Relaxed structures from a DFT study of V on Cu's site at the 1/2⟨110⟩ 60° dislocation in Cu (Fm-3m)

They can include metastable forms and reference structures, such as a clean host or a free molecule. Learned potentials proposed many of the starting structures, and made any amorphous part.

The defect in the dipole's cell (Cu629V, net moment 1.6 μB), relaxed in PBEsol with the first 423 atoms held:
630
Lattice="38.3183 0 -0.6299 1.134 24.7042 0.6525 0 0 7.559" pbc="T T T"
Cu 37.302 9.267 -0.253
Cu 19.851 2.97 -0.183
Cu 34.447 11.239 -0.177
Cu 31.819 0.883 -0.057
Cu 24.316 2.868 -0.147
Cu 28.772 2.868 -0.083
Cu 25.798 4.902 -0.086
Cu 21.376 4.965 -0.121
Cu 16.905 5.121 -0.135
Cu 22.924 6.986 -0.073
Cu 27.272 6.958 -0.053
Cu 31.613 7.018 -0.056
Cu 18.603 7.118 -0.092
Cu 35.933 7.139 -0.117
Cu 33.022 9.123 -0.106
Cu 36.321 1.027 0.007
Cu 33.232 2.956 -0.027
Cu 37.722 3.107 0.033
Cu 30.205 4.933 -0.049
Cu 34.618 5.036 -0.019
Cu 1.882 7.311 0.271
Cu 34.638 21.572 0.59
Cu 36.044 23.65 0.636
Cu 2.519 1.179 0.718
Cu 0.779 5.183 0.729
Cu 37.773 19.651 0.664
Cu 39.147 21.733 0.676
Cu 3.948 3.23 0.837
Cu 36.519 17.538 0.844
Cu 7.054 1.239 0.867
Cu 38.01 13.446 0.908
Cu 16.083 1.089 0.986
Cu 11.574 1.232 0.953
Cu 8.514 3.272 1.002
Cu 5.376 5.264 1.049
Cu 36.582 11.314 0.997
Cu 35.155 15.408 1.004
Cu 22.087 2.905 1.091
Cu 26.544 2.857 1.143
Cu 17.604 3.058 1.067
Cu 13.071 3.241 1.051
Cu 19.151 5.034 1.129
Cu 14.624 5.216 1.125
Cu 9.965 5.306 1.124
Cu 38.073 7.225 1.056
Cu 35.164 9.186 1.094
Cu 33.741 13.292 1.095
Cu 29.57 0.842 1.157
Cu 34.068 0.947 1.237
Cu 31.001 2.902 1.207
Cu 23.59 4.921 1.154
Cu 28.002 4.907 1.194
Cu 32.408 4.977 1.225
Cu 20.756 7.04 1.176
Cu 25.098 6.959 1.198
Cu 29.444 6.98 1.209
Cu 33.777 7.071 1.185
Cu 16.478 7.215 1.163
Cu 8.213 7.37 1.197
Cu 12.332 7.409 1.169
Cu 30.876 9.075 1.191
Cu 13.807 9.441 1.219
Cu 9.595 9.493 1.25
Cu 32.311 11.181 1.15
Cu 35.471 3.026 1.258
Cu 36.843 5.107 1.274
Cu 5.38 9.435 1.33
Cu 6.79 11.538 1.327
Cu 15.279 11.455 1.26
Cu 11.032 11.574 1.276
Cu 8.23 13.638 1.325
Cu 12.496 13.624 1.302
Cu 9.696 15.72 1.333
Cu 13.987 15.659 1.337
Cu 6.839 17.767 1.347
Cu 3.883 19.775 1.335
Cu 2.234 23.81 1.326
Cu 4.005 7.338 1.35
Cu 2.533 11.462 1.442
Cu 3.964 13.57 1.393
Cu 1.111 15.571 1.445
Cu 5.401 15.675 1.358
Cu 2.503 17.683 1.365
Cu 11.186 17.778 1.36
Cu 8.288 19.837 1.367
Cu 12.703 19.811 1.406
Cu 5.296 21.849 1.355
Cu 9.753 21.882 1.421
Cu 6.732 23.905 1.412
Cu 1.119 9.351 1.524
Cu 14.21 21.822 1.469
Cu 15.713 23.815 1.548
Cu 11.227 23.913 1.505
Cu 0.26 1.11 1.93
Cu 35.528 19.575 1.856
Cu 36.899 21.653 1.904
Cu 33.785 23.576 1.852
Cu 38.3 23.733 1.927
Cu 1.669 3.186 1.986
Cu 38.663 17.619 2.031
Cu 4.785 1.219 2.052
Cu 9.318 1.248 2.18
Cu 13.827 1.177 2.232
Cu 6.231 3.251 2.2
Cu 3.078 5.236 2.17
Cu 38.716 11.397 2.162
Cu 37.29 15.494 2.156
Cu 34.39 17.446 2.242
Cu 19.851 2.97 2.336
Cu 15.343 3.156 2.32
Cu 10.794 3.279 2.294
Cu 37.302 9.267 2.267
Cu 34.447 11.239 2.343
Cu 35.876 13.363 2.262
Cu 24.316 2.868 2.373
Cu 28.772 2.868 2.437
Cu 25.798 4.902 2.434
Cu 21.376 4.965 2.399
Cu 16.905 5.121 2.384
Cu 7.662 5.286 2.365
Cu 12.299 5.29 2.387
Cu 22.924 6.986 2.447
Cu 18.603 7.118 2.427
Cu 35.933 7.139 2.403
Cu 14.389 7.326 2.424
Cu 10.282 7.41 2.438
Cu 33.022 9.123 2.414
Cu 31.819 0.883 2.463
Cu 36.321 1.027 2.526
Cu 33.232 2.956 2.492
Cu 30.205 4.933 2.47
Cu 34.618 5.036 2.501
Cu 27.272 6.958 2.466
Cu 31.613 7.018 2.463
Cu 6.117 7.343 2.503
Cu 15.915 9.339 2.473
Cu 7.49 9.461 2.54
Cu 11.7 9.499 2.49
Cu 13.156 11.537 2.525
Cu 37.722 3.107 2.552
Cu 4.665 11.505 2.634
Cu 8.911 11.566 2.556
Cu 6.098 13.609 2.611
Cu 10.362 13.648 2.569
Cu 7.548 15.706 2.6
Cu 11.843 15.705 2.593
Cu 4.669 17.732 2.61
Cu 13.359 17.744 2.632
Cu 9.011 17.784 2.611
Cu 1.675 19.72 2.579
Cu 6.086 19.815 2.609
Cu 10.493 19.836 2.647
Cu 3.066 21.799 2.589
Cu 7.524 21.876 2.647
Cu 4.482 23.87 2.623
Cu 3.256 9.406 2.669
Cu 1.828 13.517 2.715
Cu 3.254 15.63 2.651
Cu 11.98 21.866 2.709
Cu 8.982 23.918 2.724
Cu 1.882 7.311 2.79
Cu 13.468 23.881 2.791
Cu 34.638 21.572 3.11
Cu 2.519 1.179 3.238
Cu 0.779 5.183 3.249
Cu 37.773 19.651 3.183
Cu 39.147 21.733 3.195
Cu 36.044 23.65 3.156
Cu 7.054 1.239 3.387
Cu 3.948 3.23 3.357
Cu 38.01 13.446 3.427
Cu 36.519 17.538 3.364
Cu 16.083 1.089 3.505
Cu 11.574 1.232 3.472
Cu 8.514 3.272 3.521
Cu 36.582 11.314 3.517
Cu 35.155 15.408 3.524
Cu 22.087 2.905 3.61
Cu 17.604 3.058 3.587
Cu 13.071 3.241 3.571
Cu 19.151 5.034 3.649
Cu 14.624 5.216 3.644
Cu 5.376 5.264 3.569
Cu 9.965 5.306 3.644
Cu 38.073 7.225 3.576
Cu 35.164 9.186 3.614
Cu 33.741 13.292 3.615
Cu 29.57 0.842 3.676
Cu 26.544 2.857 3.662
Cu 31.001 2.902 3.727
Cu 23.59 4.921 3.674
Cu 28.002 4.907 3.713
Cu 32.408 4.977 3.744
Cu 20.756 7.04 3.696
Cu 25.098 6.959 3.718
Cu 29.444 6.98 3.729
Cu 33.777 7.071 3.705
Cu 16.478 7.215 3.683
Cu 8.213 7.37 3.717
Cu 12.332 7.409 3.689
Cu 30.876 9.075 3.711
Cu 13.807 9.441 3.739
Cu 32.311 11.181 3.669
Cu 34.068 0.947 3.757
Cu 35.471 3.026 3.777
Cu 36.843 5.107 3.793
Cu 5.38 9.435 3.849
Cu 9.595 9.493 3.769
Cu 6.79 11.538 3.847
Cu 15.279 11.455 3.779
Cu 11.032 11.574 3.796
Cu 8.23 13.638 3.844
Cu 12.496 13.624 3.822
Cu 2.234 23.81 3.846
Cu 4.005 7.338 3.87
Cu 3.964 13.57 3.913
Cu 5.401 15.675 3.878
Cu 9.696 15.72 3.853
Cu 13.987 15.659 3.857
Cu 2.503 17.683 3.885
Cu 6.839 17.767 3.866
Cu 11.186 17.778 3.88
Cu 3.883 19.775 3.854
Cu 8.288 19.837 3.887
Cu 12.703 19.811 3.925
Cu 5.296 21.849 3.875
Cu 9.753 21.882 3.941
Cu 6.732 23.905 3.932
Cu 1.119 9.351 4.043
Cu 2.533 11.462 3.961
Cu 1.111 15.571 3.965
Cu 14.21 21.822 3.989
Cu 11.227 23.913 4.024
Cu 15.713 23.815 4.068
Cu 0.26 1.11 4.449
Cu 35.528 19.575 4.376
Cu 36.899 21.653 4.424
Cu 33.785 23.576 4.372
Cu 38.3 23.733 4.447
Cu 1.669 3.186 4.505
Cu 38.663 17.619 4.55
Cu 4.785 1.219 4.571
Cu 9.318 1.248 4.7
Cu 6.231 3.251 4.719
Cu 3.078 5.236 4.69
Cu 38.716 11.397 4.681
Cu 37.29 15.494 4.676
Cu 13.827 1.177 4.751
Cu 15.343 3.156 4.84
Cu 10.794 3.279 4.814
Cu 37.302 9.267 4.786
Cu 35.876 13.363 4.781
Cu 34.39 17.446 4.762
Cu 24.316 2.868 4.892
Cu 19.851 2.97 4.856
Cu 21.376 4.965 4.919
Cu 16.905 5.121 4.904
Cu 7.662 5.286 4.885
Cu 12.299 5.29 4.907
Cu 18.603 7.118 4.947
Cu 35.933 7.139 4.922
Cu 14.389 7.326 4.943
Cu 33.022 9.123 4.934
Cu 34.447 11.239 4.862
Cu 31.819 0.883 4.982
Cu 36.321 1.027 5.046
Cu 28.772 2.868 4.956
Cu 33.232 2.956 5.012
Cu 25.798 4.902 4.953
Cu 30.205 4.933 4.99
Cu 34.618 5.036 5.02
Cu 22.924 6.986 4.966
Cu 27.272 6.958 4.986
Cu 31.613 7.018 4.983
Cu 6.117 7.343 5.022
Cu 10.282 7.41 4.958
Cu 15.915 9.339 4.992
Cu 11.7 9.499 5.01
Cu 13.156 11.537 5.045
Cu 37.722 3.107 5.072
Cu 7.49 9.461 5.06
Cu 8.911 11.566 5.076
Cu 6.098 13.609 5.131
Cu 10.362 13.648 5.089
Cu 7.548 15.706 5.12
Cu 11.843 15.705 5.113
Cu 4.669 17.732 5.129
Cu 9.011 17.784 5.13
Cu 1.675 19.72 5.099
Cu 6.086 19.815 5.129
Cu 3.066 21.799 5.109
Cu 4.482 23.87 5.142
Cu 3.256 9.406 5.188
Cu 4.665 11.505 5.153
Cu 1.828 13.517 5.234
Cu 3.254 15.63 5.17
Cu 13.359 17.744 5.151
Cu 10.493 19.836 5.167
Cu 7.524 21.876 5.167
Cu 11.98 21.866 5.229
Cu 8.982 23.918 5.244
Cu 1.882 7.311 5.31
Cu 13.468 23.881 5.311
Cu 34.638 21.571 5.63
Cu 37.773 19.651 5.703
Cu 39.147 21.733 5.715
Cu 36.044 23.65 5.675
Cu 2.519 1.179 5.758
Cu 0.779 5.183 5.768
Cu 7.054 1.239 5.907
Cu 3.948 3.23 5.877
Cu 38.01 13.446 5.947
Cu 36.519 17.538 5.883
Cu 16.083 1.089 6.025
Cu 11.574 1.232 5.992
Cu 8.514 3.272 6.041
Cu 36.582 11.314 6.036
Cu 35.155 15.408 6.043
Cu 22.087 2.905 6.13
Cu 17.604 3.058 6.107
Cu 13.071 3.241 6.09
Cu 5.376 5.264 6.088
Cu 38.073 7.225 6.096
Cu 35.164 9.186 6.133
Cu 33.741 13.292 6.134
Cu 29.57 0.842 6.196
Cu 26.544 2.857 6.182
Cu 31.001 2.902 6.247
Cu 23.59 4.921 6.194
Cu 28.002 4.907 6.233
Cu 19.151 5.034 6.168
Cu 14.624 5.216 6.164
Cu 9.965 5.306 6.164
Cu 20.756 7.04 6.215
Cu 25.098 6.959 6.237
Cu 29.444 6.98 6.249
Cu 33.777 7.071 6.224
Cu 16.478 7.215 6.202
Cu 8.213 7.37 6.236
Cu 12.332 7.409 6.209
Cu 30.876 9.075 6.231
Cu 32.311 11.181 6.189
Cu 34.068 0.947 6.277
Cu 35.471 3.026 6.297
Cu 32.408 4.977 6.264
Cu 36.843 5.107 6.313
Cu 13.807 9.441 6.258
Cu 9.595 9.493 6.289
Cu 15.279 11.455 6.299
Cu 11.032 11.574 6.316
Cu 12.496 13.624 6.342
Cu 4.005 7.338 6.389
Cu 5.38 9.435 6.369
Cu 6.79 11.538 6.367
Cu 3.964 13.57 6.433
Cu 8.23 13.638 6.364
Cu 5.401 15.675 6.397
Cu 9.696 15.72 6.373
Cu 13.987 15.659 6.377
Cu 2.503 17.683 6.404
Cu 6.839 17.767 6.386
Cu 11.186 17.778 6.4
Cu 3.883 19.775 6.374
Cu 8.288 19.837 6.406
Cu 12.703 19.811 6.445
Cu 5.296 21.849 6.395
Cu 2.234 23.81 6.365
Cu 2.533 11.462 6.481
Cu 1.111 15.571 6.484
Cu 14.21 21.822 6.509
Cu 9.753 21.882 6.461
Cu 6.732 23.905 6.452
Cu 11.227 23.913 6.544
Cu 1.119 9.351 6.563
Cu 15.713 23.815 6.588
Cu 35.528 19.575 6.895
Cu 36.899 21.653 6.944
Cu 33.785 23.576 6.892
Cu 0.26 1.11 6.969
Cu 1.669 3.186 7.025
Cu 38.3 23.733 6.966
Cu 4.785 1.219 7.091
Cu 38.663 17.619 7.07
Cu 9.318 1.248 7.22
Cu 6.231 3.251 7.239
Cu 3.078 5.236 7.209
Cu 38.716 11.397 7.201
Cu 37.29 15.494 7.196
Cu 13.827 1.177 7.271
Cu 10.794 3.279 7.334
Cu 35.876 13.363 7.301
Cu 34.39 17.446 7.281
Cu 15.343 3.156 7.359
Cu 7.662 5.286 7.405
Cu 12.299 5.29 7.426
Cu 6.117 7.343 7.542
Cu 14.389 7.326 7.463
Cu 10.282 7.41 7.478
Cu 15.915 9.339 7.512
Cu 11.7 9.499 7.53
Cu 7.49 9.461 7.58
Cu 13.156 11.537 7.565
Cu 8.911 11.566 7.595
Cu 10.362 13.648 7.61
Cu 7.548 15.706 7.64
Cu 11.843 15.705 7.633
Cu 4.669 17.732 7.649
Cu 1.675 19.72 7.619
Cu 6.086 19.815 7.648
Cu 3.066 21.799 7.628
Cu 3.256 9.406 7.708
Cu 4.665 11.505 7.673
Cu 6.098 13.609 7.651
Cu 3.254 15.63 7.69
Cu 13.359 17.744 7.671
Cu 9.011 17.784 7.651
Cu 10.493 19.836 7.686
Cu 7.524 21.876 7.688
Cu 11.98 21.866 7.75
Cu 4.482 23.87 7.662
Cu 1.828 13.517 7.754
Cu 8.982 23.918 7.763
Cu 13.468 23.881 7.83
Cu 18.337 0.992 -0.263
Cu 27.321 0.824 -0.157
Cu 22.831 0.854 -0.23
Cu 30.176 11.138 -0.064
Cu 31.608 13.243 -0.092
Cu 24.433 9.027 -0.036
Cu 28.73 9.038 -0.047
Cu 20.152 9.136 -0.045
Cu 25.911 11.09 -0.016
Cu 21.646 11.16 -0.004
Cu 23.116 13.187 0.029
Cu 27.361 13.177 -0.007
Cu 28.781 15.283 0.006
Cu 30.157 17.399 0.033
Cu 24.571 15.226 0.07
Cu 26.011 17.318 0.137
Cu 21.838 17.382 0.143
Cu 24.017 19.485 0.192
Cu 28.644 19.456 0.196
Cu 25.521 21.473 0.27
Cu 22.474 23.552 0.326
Cu 33.238 19.516 0.432
Cu 30.076 21.493 0.375
Cu 26.991 23.495 0.385
Cu 31.522 23.529 0.524
Cu 20.585 0.912 1.007
Cu 25.076 0.826 1.059
Cu 26.582 9.018 1.22
Cu 22.289 9.067 1.22
Cu 18.028 9.23 1.212
Cu 28.044 11.105 1.226
Cu 29.483 13.206 1.22
Cu 30.895 15.309 1.211
Cu 32.272 17.403 1.164
Cu 23.778 11.107 1.253
Cu 19.52 11.247 1.256
Cu 25.243 13.151 1.283
Cu 20.995 13.265 1.296
Cu 16.752 13.469 1.299
Cu 26.679 15.24 1.305
Cu 22.464 15.287 1.335
Cu 18.24 15.482 1.343
Cu 23.925 17.341 1.385
Cu 28.08 17.373 1.362
Cu 19.765 17.496 1.404
Cu 15.518 17.684 1.38
Cu 26.352 19.438 1.433
Cu 21.695 19.506 1.43
Cu 17.15 19.687 1.429
Cu 30.935 19.483 1.527
Cu 23.229 21.509 1.517
Cu 18.699 21.659 1.49
Cu 27.794 21.472 1.563
Cu 24.731 23.51 1.609
Cu 20.218 23.63 1.573
Cu 32.362 21.518 1.748
Cu 29.252 23.505 1.704
Cu 22.832 0.851 2.29
Cu 18.337 0.994 2.257
Cu 27.322 0.825 2.363
Cu 31.609 13.243 2.428
Cu 33.022 15.344 2.382
Cu 24.433 9.028 2.483
Cu 28.73 9.038 2.472
Cu 20.152 9.136 2.474
Cu 25.915 11.078 2.505
Cu 30.177 11.137 2.456
Cu 21.646 11.162 2.516
Cu 17.398 11.349 2.517
Cu 23.118 13.196 2.549
Cu 27.363 13.173 2.515
Cu 28.783 15.281 2.526
Cu 18.872 13.361 2.558
Cu 14.627 13.561 2.56
Cu 24.572 15.243 2.582
Cu 20.353 15.373 2.601
Cu 16.12 15.582 2.602
Cu 25.986 17.335 2.634
Cu 30.177 17.399 2.553
Cu 21.862 17.391 2.65
Cu 17.649 17.6 2.65
Cu 24.025 19.458 2.689
Cu 28.648 19.46 2.716
Cu 19.407 19.597 2.691
Cu 14.918 19.761 2.68
Cu 16.448 21.751 2.742
Cu 25.513 21.467 2.789
Cu 20.963 21.563 2.757
Cu 22.467 23.567 2.845
Cu 17.963 23.725 2.821
Cu 30.078 21.494 2.894
Cu 26.989 23.496 2.905
Cu 33.24 19.516 2.952
Cu 31.522 23.529 3.043
Cu 20.585 0.911 3.531
Cu 25.075 0.825 3.58
Cu 26.583 9.017 3.744
Cu 22.288 9.068 3.74
Cu 18.028 9.23 3.731
Cu 28.044 11.105 3.746
Cu 29.483 13.206 3.74
Cu 30.894 15.31 3.73
Cu 32.274 17.404 3.692
Cu 23.778 11.107 3.772
Cu 19.52 11.247 3.775
Cu 25.243 13.158 3.791
Cu 20.995 13.265 3.814
Cu 16.752 13.468 3.819
Cu 26.679 15.245 3.818
Cu 22.463 15.286 3.855
Cu 18.239 15.482 3.864
Cu 23.924 17.339 3.905
Cu 28.079 17.371 3.856
Cu 19.765 17.494 3.902
Cu 15.518 17.684 3.906
Cu 21.697 19.507 3.948
Cu 17.15 19.687 3.947
Cu 26.354 19.439 3.952
Cu 30.934 19.482 4.045
Cu 23.227 21.518 4.016
Cu 18.7 21.658 4.01
Cu 27.797 21.473 4.083
Cu 24.731 23.508 4.131
Cu 20.217 23.63 4.093
Cu 29.253 23.505 4.224
Cu 32.361 21.517 4.267
Cu 22.831 0.853 4.809
Cu 18.337 0.992 4.776
Cu 27.322 0.823 4.883
Cu 31.608 13.243 4.948
Cu 33.019 15.344 4.902
Cu 24.434 9.027 5.002
Cu 28.73 9.039 4.992
Cu 20.152 9.137 4.994
Cu 25.911 11.091 5.023
Cu 30.177 11.138 4.976
Cu 21.646 11.161 5.035
Cu 17.398 11.349 5.036
Cu 27.361 13.177 5.035
Cu 28.781 15.284 5.046
Cu 23.116 13.188 5.068
Cu 18.872 13.36 5.077
Cu 14.627 13.561 5.08
Cu 24.571 15.233 5.097
Cu 20.347 15.367 5.121
Cu 16.118 15.582 5.122
Cu 26.01 17.325 5.129
Cu 30.157 17.4 5.075
Cu 21.838 17.382 5.158
Cu 17.667 17.6 5.17
Cu 24.021 19.491 5.182
Cu 28.642 19.458 5.236
Cu 19.408 19.594 5.211
Cu 14.92 19.762 5.199
Cu 25.523 21.473 5.307
Cu 20.963 21.561 5.28
Cu 16.45 21.75 5.262
Cu 17.964 23.724 5.341
Cu 30.075 21.492 5.414
Cu 26.992 23.495 5.426
Cu 22.472 23.553 5.366
Cu 33.238 19.515 5.471
Cu 31.521 23.528 5.563
Cu 20.587 0.908 6.049
Cu 25.075 0.825 6.099
Cu 32.267 17.403 6.207
Cu 26.582 9.022 6.261
Cu 22.289 9.068 6.259
Cu 18.026 9.226 6.251
Cu 23.778 11.104 6.292
Cu 28.045 11.104 6.266
Cu 19.516 11.24 6.295
Cu 25.24 13.16 6.315
Cu 29.481 13.208 6.259
Cu 20.989 13.253 6.334
Cu 16.752 13.469 6.339
Cu 26.671 15.253 6.341
Cu 30.893 15.31 6.25
Cu 22.458 15.278 6.374
Cu 18.238 15.482 6.383
V 23.937 17.366 6.424
Cu 28.061 17.377 6.389
Cu 19.777 17.495 6.433
Cu 15.524 17.684 6.422
Cu 26.307 19.418 6.474
Cu 21.725 19.494 6.468
Cu 17.15 19.687 6.468
Cu 23.239 21.503 6.545
Cu 18.702 21.656 6.529
Cu 30.933 19.482 6.566
Cu 27.787 21.461 6.602
Cu 24.731 23.51 6.65
Cu 20.218 23.63 6.612
Cu 29.252 23.502 6.743
Cu 32.36 21.517 6.787
Cu 33.019 15.344 7.421
Cu 17.398 11.35 7.556
Cu 18.872 13.362 7.598
Cu 14.627 13.561 7.599
Cu 20.348 15.368 7.641
Cu 16.118 15.582 7.641
Cu 17.667 17.6 7.69
Cu 19.408 19.595 7.729
Cu 14.921 19.761 7.72
Cu 20.963 21.563 7.794
Cu 16.45 21.75 7.781
Cu 17.964 23.724 7.86
